Relaxed structures from a DFT study of the fcc Ir(111) / 6.9 B atoms per nm² / fcc Ir(111) junction

They can include metastable forms and reference structures, such as a clean host or a free molecule. Learned potentials proposed many of the starting structures, and made any amorphous part.

The stack (B4Ir90), relaxed in r2SCAN under constraints:
94
Lattice="8.1564 0 0 -4.0782 7.0637 0 0 0 34" pbc="T T F"
Ir 0 1.57 6.5
Ir 2.719 1.57 6.5
Ir 5.438 1.57 6.5
Ir -1.359 3.924 6.5
Ir 1.359 3.924 6.5
Ir 4.078 3.924 6.5
Ir -2.719 6.279 6.5
Ir 0 6.279 6.5
Ir 2.719 6.279 6.5
Ir 1.359 0.785 8.72
Ir 4.078 0.785 8.72
Ir 6.797 0.785 8.72
Ir 0 3.139 8.72
Ir 2.719 3.139 8.72
Ir 5.438 3.139 8.72
Ir -1.359 5.494 8.72
Ir 1.359 5.494 8.72
Ir 4.078 5.494 8.72
Ir 1.357 2.356 10.921
Ir 4.075 2.353 10.913
Ir 6.796 2.354 10.919
Ir 0 4.709 10.911
Ir 2.716 4.707 10.912
Ir 5.437 4.708 10.919
Ir -1.359 7.061 10.921
Ir 1.356 7.062 10.912
Ir 4.075 7.062 10.926
Ir -0.006 1.57 13.125
Ir 5.434 1.568 13.119
Ir -1.361 3.923 13.15
Ir 1.36 3.929 13.149
Ir 4.075 3.921 13.119
Ir -2.721 6.273 13.125
Ir 0.005 6.277 13.149
Ir 2.722 1.571 13.15
Ir 2.705 6.271 13.155
Ir 6.783 0.742 15.364
Ir 1.393 0.804 15.364
Ir 4.035 0.751 15.371
Ir 2.668 3.119 15.371
Ir 0.005 3.207 15.38
Ir 5.463 3.154 15.364
Ir -1.298 5.465 15.38
Ir 1.349 5.488 15.428
Ir 4.034 5.503 15.364
B 5.389 1.533 16.764
B 0.002 1.621 16.764
B 4.022 3.9 16.764
B -2.673 6.254 16.764
Ir 0.006 3.207 18.148
Ir -1.298 5.465 18.148
Ir 1.349 5.488 18.1
Ir 6.783 0.742 18.164
Ir 1.393 0.804 18.164
Ir 4.036 0.751 18.157
Ir 2.668 3.119 18.157
Ir 5.463 3.154 18.164
Ir 4.034 5.503 18.164
Ir -0.006 1.57 20.403
Ir 2.722 1.571 20.378
Ir 5.434 1.568 20.409
Ir -1.361 3.923 20.378
Ir 1.36 3.929 20.379
Ir 4.076 3.921 20.409
Ir -2.721 6.273 20.403
Ir 0.005 6.277 20.379
Ir 2.705 6.271 20.373
Ir 1.358 2.356 22.607
Ir 4.075 2.353 22.615
Ir 6.796 2.354 22.608
Ir 0.001 4.709 22.617
Ir 2.716 4.707 22.616
Ir 5.437 4.708 22.608
Ir -1.359 7.061 22.607
Ir 1.356 7.062 22.616
Ir 4.075 7.062 22.602
Ir 1.36 0.785 24.808
Ir 4.078 0.785 24.808
Ir 6.797 0.785 24.808
Ir 0 3.139 24.808
Ir 2.719 3.139 24.808
Ir 5.438 3.139 24.808
Ir -1.359 5.494 24.808
Ir 1.36 5.494 24.808
Ir 4.078 5.494 24.808
Ir 0 1.57 27.028
Ir 2.719 1.57 27.028
Ir 5.438 1.57 27.028
Ir -1.359 3.924 27.028
Ir 1.36 3.924 27.028
Ir 4.078 3.924 27.028
Ir -2.719 6.279 27.028
Ir 0 6.279 27.028
Ir 2.719 6.279 27.028

The stack (B4Ir90), relaxed in r2SCAN under constraints:
94
Lattice="8.1564 0 0 -4.0782 7.0637 0 0 0 34" pbc="T T F"
Ir 0 1.57 6.5
Ir 2.719 1.57 6.5
Ir 5.438 1.57 6.5
Ir -1.359 3.924 6.5
Ir 1.359 3.924 6.5
Ir 4.078 3.924 6.5
Ir -2.719 6.279 6.5
Ir 0 6.279 6.5
Ir 2.719 6.279 6.5
Ir 1.359 0.785 8.72
Ir 4.078 0.785 8.72
Ir 6.797 0.785 8.72
Ir 0 3.139 8.72
Ir 2.719 3.139 8.72
Ir 5.438 3.139 8.72
Ir -1.359 5.494 8.72
Ir 1.359 5.494 8.72
Ir 4.078 5.494 8.72
Ir 5.436 0 10.912
Ir 1.356 2.354 10.919
Ir 4.077 2.352 10.92
Ir 6.794 2.352 10.92
Ir -0.002 4.709 10.912
Ir 2.715 4.708 10.92
Ir 5.437 4.709 10.92
Ir -4.078 7.062 10.919
Ir -1.361 7.062 10.913
Ir 5.431 1.565 13.121
Ir 1.355 3.926 13.12
Ir 4.075 3.923 13.126
Ir -2.718 6.275 13.12
Ir -0.003 6.277 13.149
Ir -0.003 1.568 13.152
Ir 2.717 1.564 13.152
Ir -1.36 3.925 13.152
Ir 2.712 6.277 13.152
Ir 4.03 0.749 15.379
Ir 1.361 0.832 15.376
Ir 6.837 0.757 15.376
Ir -0.046 3.116 15.376
Ir 2.704 3.104 15.366
Ir 5.474 3.145 15.366
Ir -1.308 5.472 15.378
Ir 1.352 5.549 15.378
Ir 4.052 5.521 15.367
B 5.439 1.503 16.766
B 4.076 3.921 16.766
B 1.298 3.952 16.766
B -2.668 6.313 16.766
Ir 4.031 0.749 18.153
Ir 1.361 0.832 18.156
Ir 6.837 0.757 18.156
Ir -0.046 3.116 18.156
Ir 2.704 3.104 18.166
Ir 5.474 3.145 18.166
Ir -1.308 5.472 18.154
Ir 1.352 5.549 18.154
Ir 4.052 5.521 18.165
Ir -0.003 1.568 20.38
Ir 2.717 1.564 20.38
Ir 5.431 1.565 20.412
Ir -1.36 3.925 20.38
Ir 1.356 3.926 20.412
Ir 4.075 3.922 20.407
Ir -2.718 6.275 20.412
Ir -0.003 6.277 20.383
Ir 2.712 6.277 20.38
Ir 5.436 -0.001 22.62
Ir 1.356 2.354 22.614
Ir 4.077 2.351 22.612
Ir 6.794 2.352 22.613
Ir -2.72 4.709 22.612
Ir -0.001 4.708 22.621
Ir 2.715 4.708 22.612
Ir -4.078 7.062 22.614
Ir -1.361 7.062 22.619
Ir 1.359 0.785 24.812
Ir 4.078 0.785 24.812
Ir 6.797 0.785 24.812
Ir 0 3.139 24.812
Ir 2.719 3.139 24.812
Ir 5.438 3.139 24.812
Ir -1.359 5.494 24.812
Ir 1.359 5.494 24.812
Ir 4.078 5.494 24.812
Ir 0 1.57 27.032
Ir 2.719 1.57 27.032
Ir 5.438 1.57 27.032
Ir -1.359 3.924 27.032
Ir 1.359 3.924 27.032
Ir 4.078 3.924 27.032
Ir -2.719 6.279 27.032
Ir 0 6.279 27.032
Ir 2.719 6.279 27.032

The stack (B4Ir90), relaxed in r2SCAN under constraints:
94
Lattice="8.1564 0 0 -4.0782 7.0637 0 0 0 34" pbc="T T F"
Ir 0 1.57 6.5
Ir 2.719 1.57 6.5
Ir 5.438 1.57 6.5
Ir -1.359 3.924 6.5
Ir 1.359 3.924 6.5
Ir 4.078 3.924 6.5
Ir -2.719 6.279 6.5
Ir 0 6.279 6.5
Ir 2.719 6.279 6.5
Ir 1.359 0.785 8.72
Ir 4.078 0.785 8.72
Ir 6.797 0.785 8.72
Ir 0 3.139 8.72
Ir 2.719 3.139 8.72
Ir 5.438 3.139 8.72
Ir -1.359 5.494 8.72
Ir 1.359 5.494 8.72
Ir 4.078 5.494 8.72
Ir 1.359 2.354 10.93
Ir 4.076 2.353 10.911
Ir 6.794 2.353 10.921
Ir 0 4.711 10.922
Ir 2.716 4.708 10.911
Ir 5.435 4.708 10.92
Ir -1.357 7.063 10.922
Ir 1.357 7.063 10.901
Ir 4.075 7.062 10.921
Ir -0.009 1.564 13.124
Ir 5.431 1.562 13.148
Ir -1.365 3.923 13.122
Ir 4.077 3.923 13.117
Ir -2.723 6.275 13.122
Ir 2.709 6.276 13.148
Ir 2.73 1.567 13.154
Ir 1.362 3.936 13.154
Ir 0.008 6.284 13.151
Ir 6.722 0.741 15.383
Ir 1.391 0.803 15.36
Ir 4.091 0.772 15.425
Ir 2.674 3.114 15.366
Ir 5.419 3.086 15.365
Ir 0.031 3.157 15.36
Ir -1.316 5.519 15.363
Ir 1.355 5.511 15.425
Ir 4.023 5.505 15.365
B -0.048 1.542 16.762
B -1.358 3.92 16.762
B 4.013 3.886 16.762
B -2.722 6.282 16.762
Ir 6.722 0.741 18.142
Ir 4.091 0.772 18.099
Ir 1.355 5.511 18.099
Ir 1.391 0.803 18.164
Ir 2.674 3.113 18.159
Ir 5.419 3.086 18.159
Ir 0.032 3.157 18.164
Ir -1.316 5.519 18.161
Ir 4.023 5.504 18.159
Ir -0.009 1.564 20.4
Ir 2.731 1.567 20.37
Ir 5.431 1.562 20.376
Ir -1.364 3.923 20.402
Ir 1.363 3.936 20.37
Ir 4.077 3.923 20.407
Ir -2.723 6.275 20.402
Ir 0.009 6.283 20.373
Ir 2.709 6.276 20.376
Ir 1.36 2.354 22.594
Ir 4.076 2.352 22.613
Ir 6.795 2.353 22.603
Ir 0 4.711 22.602
Ir 2.716 4.708 22.613
Ir 5.436 4.708 22.604
Ir -1.357 7.063 22.602
Ir 1.358 7.062 22.623
Ir 4.076 7.062 22.603
Ir 1.36 0.785 24.804
Ir 4.079 0.785 24.804
Ir 6.797 0.785 24.804
Ir 0 3.139 24.804
Ir 2.719 3.139 24.804
Ir 5.438 3.139 24.804
Ir -1.359 5.494 24.804
Ir 1.36 5.494 24.804
Ir 4.079 5.494 24.804
Ir 0 1.57 27.024
Ir 2.719 1.57 27.024
Ir 5.438 1.57 27.024
Ir -1.359 3.924 27.024
Ir 1.36 3.924 27.024
Ir 4.079 3.924 27.024
Ir -2.718 6.279 27.024
Ir 0 6.279 27.024
Ir 2.719 6.279 27.024

The stack (B4Ir90), relaxed in r2SCAN under constraints:
94
Lattice="8.1564 0 0 -4.0782 7.0637 0 0 0 34" pbc="T T F"
Ir 0 1.57 6.5
Ir 2.719 1.57 6.5
Ir 5.438 1.57 6.5
Ir -1.359 3.924 6.5
Ir 1.359 3.924 6.5
Ir 4.078 3.924 6.5
Ir -2.719 6.279 6.5
Ir 0 6.279 6.5
Ir 2.719 6.279 6.5
Ir 1.359 0.785 8.72
Ir 4.078 0.785 8.72
Ir 6.797 0.785 8.72
Ir 0 3.139 8.72
Ir 2.719 3.139 8.72
Ir 5.438 3.139 8.72
Ir -1.359 5.494 8.72
Ir 1.359 5.494 8.72
Ir 4.078 5.494 8.72
Ir 2.719 0 10.915
Ir 8.154 0 10.924
Ir 1.359 2.353 10.921
Ir 4.077 2.353 10.905
Ir 6.794 2.354 10.92
Ir -0.002 4.711 10.92
Ir 2.715 4.705 10.919
Ir 5.437 4.707 10.92
Ir 1.356 7.063 10.915
Ir -0.003 1.566 13.123
Ir -1.367 3.922 13.149
Ir 1.36 3.922 13.149
Ir 4.075 3.921 13.12
Ir -2.722 6.277 13.124
Ir 2.716 6.276 13.124
Ir 2.727 1.567 13.15
Ir 5.422 1.566 13.151
Ir -0.003 6.29 13.15
Ir 1.404 0.806 15.366
Ir 4.077 0.789 15.427
Ir 6.75 0.804 15.366
Ir 2.682 3.101 15.371
Ir 5.471 3.101 15.37
Ir -0.003 3.196 15.377
Ir -1.306 5.471 15.375
Ir 1.303 5.47 15.374
Ir 4.077 5.476 15.364
B -0.002 1.626 16.766
B 4.077 3.805 16.766
B -2.635 6.275 16.766
B 2.63 6.273 16.766
Ir 4.077 0.789 18.104
Ir 1.404 0.806 18.165
Ir 6.75 0.804 18.165
Ir 2.682 3.101 18.161
Ir 5.471 3.101 18.161
Ir -0.003 3.196 18.154
Ir -1.306 5.471 18.156
Ir 1.303 5.47 18.157
Ir 4.077 5.476 18.167
Ir -0.003 1.566 20.408
Ir 2.727 1.567 20.381
Ir 5.422 1.566 20.38
Ir -1.367 3.922 20.382
Ir 1.36 3.921 20.382
Ir 4.075 3.921 20.412
Ir -2.722 6.277 20.407
Ir -0.003 6.29 20.381
Ir 2.716 6.276 20.407
Ir 2.719 -0.001 22.616
Ir 8.154 -0.001 22.607
Ir 1.359 2.353 22.61
Ir 4.077 2.353 22.626
Ir 6.794 2.354 22.611
Ir -0.002 4.711 22.611
Ir 2.715 4.705 22.612
Ir 5.436 4.707 22.611
Ir 1.355 7.063 22.616
Ir 1.359 0.785 24.811
Ir 4.078 0.785 24.811
Ir 6.797 0.785 24.811
Ir 0 3.139 24.811
Ir 2.718 3.139 24.811
Ir 5.437 3.139 24.811
Ir -1.36 5.494 24.811
Ir 1.359 5.494 24.811
Ir 4.078 5.494 24.811
Ir 0 1.569 27.031
Ir 2.718 1.569 27.031
Ir 5.437 1.569 27.031
Ir -1.36 3.924 27.031
Ir 1.359 3.924 27.031
Ir 4.078 3.924 27.031
Ir -2.719 6.279 27.031
Ir 0 6.279 27.031
Ir 2.718 6.279 27.031

The stack (B4Ir90), relaxed in r2SCAN under constraints:
94
Lattice="8.1564 0 0 -4.0782 7.0637 0 0 0 34" pbc="T T F"
Ir 0 1.57 6.5
Ir 2.719 1.57 6.5
Ir 5.438 1.57 6.5
Ir -1.359 3.924 6.5
Ir 1.359 3.924 6.5
Ir 4.078 3.924 6.5
Ir -2.719 6.279 6.5
Ir 0 6.279 6.5
Ir 2.719 6.279 6.5
Ir 1.359 0.785 8.72
Ir 4.078 0.785 8.72
Ir 6.797 0.785 8.72
Ir 0 3.139 8.72
Ir 2.719 3.139 8.72
Ir 5.438 3.139 8.72
Ir -1.359 5.494 8.72
Ir 1.359 5.494 8.72
Ir 4.078 5.494 8.72
Ir 2.718 0.002 10.921
Ir 5.434 0.002 10.921
Ir 1.361 2.352 10.921
Ir 4.077 2.354 10.909
Ir 6.793 2.353 10.922
Ir -0.002 4.708 10.898
Ir 2.719 4.705 10.921
Ir 5.434 4.706 10.922
Ir 4.076 7.062 10.927
Ir -0.003 1.567 13.132
Ir 2.715 1.567 13.147
Ir 5.436 1.566 13.148
Ir -1.356 3.926 13.133
Ir 1.35 3.925 13.133
Ir 4.075 3.924 13.148
Ir -2.722 6.277 13.132
Ir -0.004 6.27 13.133
Ir 2.715 6.277 13.132
Ir 1.393 0.804 15.373
Ir 4.076 0.766 15.379
Ir 6.761 0.802 15.374
Ir 2.702 3.147 15.379
Ir 5.452 3.148 15.379
Ir -0.002 3.192 15.376
Ir -1.315 5.466 15.376
Ir 1.31 5.466 15.375
Ir 4.076 5.454 15.374
B -0.002 1.629 16.775
B 4.078 2.354 16.775
B -2.668 6.247 16.775
B 2.662 6.246 16.775
Ir 1.393 0.804 18.177
Ir 4.077 0.766 18.171
Ir 6.762 0.802 18.176
Ir 2.702 3.147 18.171
Ir 5.452 3.148 18.171
Ir -0.001 3.192 18.174
Ir -1.315 5.466 18.174
Ir 1.311 5.466 18.175
Ir 4.076 5.454 18.176
Ir -0.003 1.567 20.418
Ir 2.715 1.567 20.403
Ir 5.436 1.567 20.402
Ir -1.356 3.926 20.417
Ir 1.35 3.925 20.417
Ir 4.075 3.924 20.402
Ir -2.722 6.277 20.418
Ir -0.004 6.27 20.417
Ir 2.716 6.277 20.419
Ir 2.718 0.003 22.629
Ir 5.434 0.002 22.629
Ir 1.361 2.352 22.629
Ir 4.077 2.354 22.641
Ir 6.793 2.353 22.629
Ir 2.719 4.705 22.629
Ir 5.434 4.706 22.629
Ir 4.076 7.062 22.623
Ir -0.002 4.708 22.652
Ir 1.359 0.785 24.83
Ir 4.078 0.785 24.83
Ir 6.797 0.785 24.83
Ir 0 3.139 24.83
Ir 2.719 3.139 24.83
Ir 5.438 3.139 24.83
Ir -1.359 5.494 24.83
Ir 1.359 5.494 24.83
Ir 4.078 5.494 24.83
Ir 0 1.57 27.05
Ir 2.719 1.57 27.05
Ir 5.438 1.57 27.05
Ir -1.359 3.924 27.05
Ir 1.359 3.924 27.05
Ir 4.078 3.924 27.05
Ir -2.719 6.279 27.05
Ir 0 6.279 27.05
Ir 2.719 6.279 27.05

The stack (B4Ir90), relaxed in r2SCAN under constraints:
94
Lattice="8.1564 0 0 -4.0782 7.0637 0 0 0 34" pbc="T T F"
Ir 0 1.57 6.5
Ir 2.719 1.57 6.5
Ir 5.438 1.57 6.5
Ir -1.359 3.924 6.5
Ir 1.359 3.924 6.5
Ir 4.078 3.924 6.5
Ir -2.719 6.279 6.5
Ir 0 6.279 6.5
Ir 2.719 6.279 6.5
Ir 1.359 0.785 8.72
Ir 4.078 0.785 8.72
Ir 6.797 0.785 8.72
Ir 0 3.139 8.72
Ir 2.719 3.139 8.72
Ir 5.438 3.139 8.72
Ir -1.359 5.494 8.72
Ir 1.359 5.494 8.72
Ir 4.078 5.494 8.72
Ir 2.719 0 10.897
Ir 1.357 2.356 10.926
Ir 4.077 2.356 10.921
Ir 6.793 2.354 10.921
Ir 0.001 4.707 10.922
Ir 2.718 4.708 10.917
Ir 5.433 4.707 10.914
Ir 1.361 7.06 10.92
Ir 4.073 7.059 10.922
Ir -0.006 1.567 13.133
Ir 2.715 1.562 13.112
Ir -1.365 3.923 13.127
Ir 4.084 3.921 13.148
Ir -2.709 6.281 13.13
Ir -0.015 6.282 13.132
Ir 2.719 6.28 13.147
Ir 5.438 1.571 13.158
Ir 1.351 3.922 13.152
Ir 1.353 0.74 15.368
Ir 4.131 0.751 15.379
Ir 6.747 0.757 15.384
Ir 5.401 3.114 15.382
Ir 0.01 3.158 15.373
Ir 2.724 3.16 15.369
Ir -1.365 5.534 15.371
Ir 1.328 5.506 15.382
Ir 4.109 5.498 15.377
B -0.044 1.536 16.774
B 2.767 1.54 16.774
B -1.412 3.961 16.774
B 2.723 4.771 16.774
Ir 1.353 0.74 18.18
Ir 4.132 0.752 18.169
Ir 6.747 0.757 18.163
Ir 5.401 3.114 18.165
Ir 0.01 3.158 18.175
Ir 2.725 3.16 18.178
Ir -1.365 5.534 18.177
Ir 1.328 5.506 18.166
Ir 4.109 5.498 18.17
Ir -0.006 1.567 20.415
Ir 2.716 1.562 20.435
Ir 5.438 1.571 20.389
Ir -1.365 3.923 20.421
Ir 1.351 3.922 20.396
Ir 4.085 3.921 20.4
Ir -2.709 6.281 20.417
Ir -0.015 6.282 20.415
Ir 2.719 6.28 20.401
Ir 1.357 2.356 22.621
Ir 4.077 2.357 22.627
Ir 6.793 2.355 22.627
Ir 0.001 4.708 22.626
Ir 2.718 4.708 22.631
Ir 5.434 4.708 22.633
Ir 1.361 7.061 22.628
Ir 4.073 7.059 22.626
Ir 2.719 0 22.651
Ir 1.359 0.785 24.828
Ir 4.078 0.785 24.828
Ir 6.797 0.785 24.828
Ir 0 3.14 24.828
Ir 2.719 3.14 24.828
Ir 5.438 3.14 24.828
Ir -1.359 5.494 24.828
Ir 1.359 5.494 24.828
Ir 4.078 5.494 24.828
Ir 0 1.57 27.048
Ir 2.719 1.57 27.048
Ir 5.438 1.57 27.048
Ir -1.359 3.924 27.048
Ir 1.359 3.924 27.048
Ir 4.078 3.924 27.048
Ir -2.719 6.279 27.048
Ir 0 6.279 27.048
Ir 2.719 6.279 27.048

The stack (B4Ir90), relaxed in r2SCAN under constraints:
94
Lattice="8.1564 0 0 -4.0782 7.0637 0 0 0 34" pbc="T T F"
Ir 0 1.57 6.5
Ir 2.719 1.57 6.5
Ir 5.438 1.57 6.5
Ir -1.359 3.924 6.5
Ir 1.359 3.924 6.5
Ir 4.078 3.924 6.5
Ir -2.719 6.279 6.5
Ir 0 6.279 6.5
Ir 2.719 6.279 6.5
Ir 1.359 0.785 8.72
Ir 4.078 0.785 8.72
Ir 6.797 0.785 8.72
Ir 0 3.139 8.72
Ir 2.719 3.139 8.72
Ir 5.438 3.139 8.72
Ir -1.359 5.494 8.72
Ir 1.359 5.494 8.72
Ir 4.078 5.494 8.72
Ir 0.002 -0.001 10.921
Ir -1.359 2.356 10.919
Ir 1.36 2.354 10.912
Ir 4.078 2.358 10.912
Ir -0.004 4.706 10.927
Ir 2.72 4.706 10.92
Ir 5.433 4.707 10.924
Ir -1.363 7.063 10.921
Ir 1.356 7.061 10.895
Ir 0 1.568 13.123
Ir 5.433 1.55 13.125
Ir 4.063 3.913 13.149
Ir -2.723 6.289 13.15
Ir 0.008 6.284 13.108
Ir 2.707 6.283 13.108
Ir 2.714 1.575 13.154
Ir -1.357 3.914 13.151
Ir 1.364 3.911 13.161
Ir 1.407 0.791 15.38
Ir 6.773 0.821 15.364
Ir 4.071 0.863 15.379
Ir 2.708 3.123 15.437
Ir 5.422 3.103 15.374
Ir 0.018 3.178 15.376
Ir -1.375 5.496 15.362
Ir 1.358 5.456 15.366
Ir 4.091 5.485 15.361
B 0.045 1.609 16.77
B 5.439 4.649 16.77
B -0.015 6.341 16.77
B 2.718 6.283 16.77
Ir 2.706 3.123 18.102
Ir 1.405 0.791 18.16
Ir 6.772 0.821 18.175
Ir 4.069 0.864 18.161
Ir 5.42 3.103 18.165
Ir 0.016 3.178 18.163
Ir -1.376 5.497 18.177
Ir 1.356 5.457 18.173
Ir 4.089 5.485 18.178
Ir -0.002 1.568 20.416
Ir 2.712 1.575 20.385
Ir 5.431 1.55 20.414
Ir -1.359 3.914 20.388
Ir 1.362 3.911 20.378
Ir 4.06 3.913 20.39
Ir -2.725 6.289 20.39
Ir 0.006 6.284 20.431
Ir 2.704 6.283 20.431
Ir 8.155 -0.001 22.618
Ir 1.358 2.354 22.627
Ir 4.075 2.358 22.627
Ir 6.795 2.356 22.62
Ir -0.007 4.706 22.612
Ir 2.717 4.706 22.62
Ir 5.431 4.707 22.615
Ir -1.365 7.063 22.618
Ir 1.354 7.061 22.644
Ir 1.357 0.785 24.819
Ir 4.075 0.785 24.819
Ir 6.794 0.785 24.819
Ir -0.003 3.139 24.819
Ir 2.716 3.139 24.819
Ir 5.435 3.139 24.819
Ir -1.362 5.494 24.819
Ir 1.357 5.494 24.819
Ir 4.075 5.494 24.819
Ir -0.003 1.57 27.039
Ir 2.716 1.57 27.039
Ir 5.435 1.57 27.039
Ir -1.362 3.924 27.039
Ir 1.357 3.924 27.039
Ir 4.075 3.924 27.039
Ir -2.722 6.279 27.039
Ir -0.003 6.279 27.039
Ir 2.716 6.279 27.039

The stack (B4Ir90), relaxed in r2SCAN under constraints:
94
Lattice="8.1564 0 0 -4.0782 7.0637 0 0 0 34" pbc="T T F"
Ir 0 1.57 6.5
Ir 2.719 1.57 6.5
Ir 5.438 1.57 6.5
Ir -1.359 3.924 6.5
Ir 1.359 3.924 6.5
Ir 4.078 3.924 6.5
Ir -2.719 6.279 6.5
Ir 0 6.279 6.5
Ir 2.719 6.279 6.5
Ir 1.359 0.785 8.72
Ir 4.078 0.785 8.72
Ir 6.797 0.785 8.72
Ir 0 3.139 8.72
Ir 2.719 3.139 8.72
Ir 5.438 3.139 8.72
Ir -1.359 5.494 8.72
Ir 1.359 5.494 8.72
Ir 4.078 5.494 8.72
Ir -1.357 2.355 10.922
Ir 1.354 2.353 10.921
Ir 4.076 2.353 10.895
Ir -2.717 4.71 10.922
Ir 0 4.709 10.899
Ir 2.716 4.71 10.921
Ir -1.364 7.06 10.921
Ir 1.359 7.061 10.921
Ir 4.075 7.062 10.934
Ir 2.729 1.575 13.103
Ir 5.422 1.576 13.104
Ir 4.076 3.908 13.104
Ir -0.004 1.589 13.153
Ir -1.35 3.929 13.153
Ir 1.345 3.927 13.154
Ir -2.704 6.266 13.153
Ir -0.004 6.265 13.154
Ir 2.696 6.266 13.153
Ir 4.076 0.726 15.365
Ir 1.348 0.778 15.354
Ir 6.802 0.778 15.354
Ir -0.002 3.188 15.435
Ir 2.667 3.167 15.365
Ir 5.489 3.169 15.365
Ir -1.318 5.468 15.435
Ir 1.314 5.468 15.433
Ir 4.075 5.502 15.354
B 2.706 1.563 16.766
B 5.443 1.565 16.766
B 4.076 3.932 16.766
B 4.075 7.063 16.766
Ir -0.003 3.189 18.098
Ir -1.32 5.469 18.098
Ir 1.312 5.468 18.1
Ir 4.075 0.727 18.168
Ir 1.347 0.779 18.178
Ir 6.801 0.778 18.179
Ir 2.665 3.168 18.167
Ir 5.487 3.169 18.169
Ir 4.073 5.502 18.179
Ir -0.006 1.589 20.38
Ir 2.727 1.576 20.43
Ir 5.42 1.576 20.429
Ir -1.353 3.93 20.38
Ir 1.343 3.927 20.379
Ir 4.074 3.908 20.429
Ir -2.706 6.267 20.38
Ir -0.007 6.266 20.379
Ir 2.694 6.266 20.38
Ir -1.36 2.356 22.611
Ir 1.351 2.353 22.612
Ir 4.073 2.353 22.638
Ir -2.72 4.711 22.611
Ir -0.003 4.709 22.634
Ir 2.713 4.71 22.612
Ir -1.366 7.06 22.612
Ir 1.356 7.061 22.612
Ir 4.073 7.062 22.599
Ir 1.357 0.785 24.813
Ir 4.075 0.785 24.813
Ir 6.794 0.785 24.813
Ir -0.003 3.139 24.813
Ir 2.716 3.139 24.813
Ir 5.435 3.139 24.813
Ir -1.362 5.494 24.813
Ir 1.357 5.494 24.813
Ir 4.075 5.494 24.813
Ir -0.003 1.57 27.033
Ir 2.716 1.57 27.033
Ir 5.435 1.57 27.033
Ir -1.362 3.924 27.033
Ir 1.357 3.924 27.033
Ir 4.075 3.924 27.033
Ir -2.722 6.279 27.033
Ir -0.003 6.279 27.033
Ir 2.716 6.279 27.033

The stack (B4Ir90), relaxed in r2SCAN under constraints:
94
Lattice="8.1564 0 0 -4.0782 7.0637 0 0 0 34" pbc="T T F"
Ir 0 1.57 6.5
Ir 2.719 1.57 6.5
Ir 5.438 1.57 6.5
Ir -1.359 3.924 6.5
Ir 1.359 3.924 6.5
Ir 4.078 3.924 6.5
Ir -2.719 6.279 6.5
Ir 0 6.279 6.5
Ir 2.719 6.279 6.5
Ir 1.359 0.785 8.72
Ir 4.078 0.785 8.72
Ir 6.797 0.785 8.72
Ir 0 3.139 8.72
Ir 2.719 3.139 8.72
Ir 5.438 3.139 8.72
Ir -1.359 5.494 8.72
Ir 1.359 5.494 8.72
Ir 4.078 5.494 8.72
Ir -0.002 0.002 10.913
Ir 2.717 0.003 10.925
Ir 5.439 0.003 10.916
Ir 1.361 2.354 10.921
Ir 4.079 2.353 10.923
Ir 6.795 2.353 10.915
Ir 0 4.709 10.895
Ir 2.72 4.71 10.921
Ir 5.432 4.706 10.925
Ir 2.711 1.566 13.148
Ir 5.452 1.561 13.149
Ir -1.351 3.931 13.108
Ir 1.341 3.935 13.126
Ir 4.076 3.931 13.149
Ir -2.722 6.279 13.131
Ir -0.001 6.269 13.108
Ir -0.012 1.563 13.155
Ir 2.72 6.291 13.154
Ir 1.341 0.832 15.38
Ir 4.1 0.797 15.362
Ir 6.821 0.773 15.435
Ir 0.054 3.098 15.371
Ir 5.438 3.118 15.363
Ir 2.685 3.157 15.376
Ir -1.355 5.493 15.365
Ir 1.425 5.473 15.371
Ir 4.03 5.487 15.381
B 4.032 2.383 16.77
B -1.307 3.841 16.77
B -2.801 6.327 16.77
B 0.099 6.277 16.77
Ir 6.821 0.773 18.105
Ir 1.34 0.832 18.16
Ir 4.1 0.797 18.179
Ir 0.054 3.098 18.169
Ir 5.438 3.118 18.178
Ir 2.685 3.157 18.165
Ir -1.356 5.493 18.176
Ir 1.424 5.473 18.17
Ir 4.029 5.487 18.16
Ir -0.013 1.562 20.385
Ir 2.709 1.565 20.392
Ir 5.451 1.561 20.391
Ir -1.353 3.931 20.432
Ir 1.34 3.934 20.414
Ir 4.075 3.931 20.392
Ir -2.723 6.279 20.41
Ir -0.003 6.268 20.432
Ir 2.718 6.29 20.386
Ir 2.715 0.003 22.615
Ir 5.437 0.003 22.625
Ir 8.153 0.001 22.627
Ir 1.359 2.353 22.619
Ir 4.076 2.352 22.617
Ir 6.793 2.353 22.625
Ir -0.002 4.709 22.645
Ir 2.718 4.71 22.62
Ir 5.43 4.706 22.615
Ir 1.356 0.785 24.821
Ir 4.075 0.785 24.821
Ir 6.794 0.785 24.821
Ir -0.003 3.139 24.821
Ir 2.716 3.139 24.821
Ir 5.434 3.139 24.821
Ir -1.363 5.494 24.821
Ir 1.356 5.494 24.821
Ir 4.075 5.494 24.821
Ir -0.003 1.57 27.04
Ir 2.716 1.57 27.04
Ir 5.434 1.57 27.04
Ir -1.363 3.924 27.04
Ir 1.356 3.924 27.04
Ir 4.075 3.924 27.04
Ir -2.722 6.279 27.04
Ir -0.003 6.279 27.04
Ir 2.716 6.279 27.04
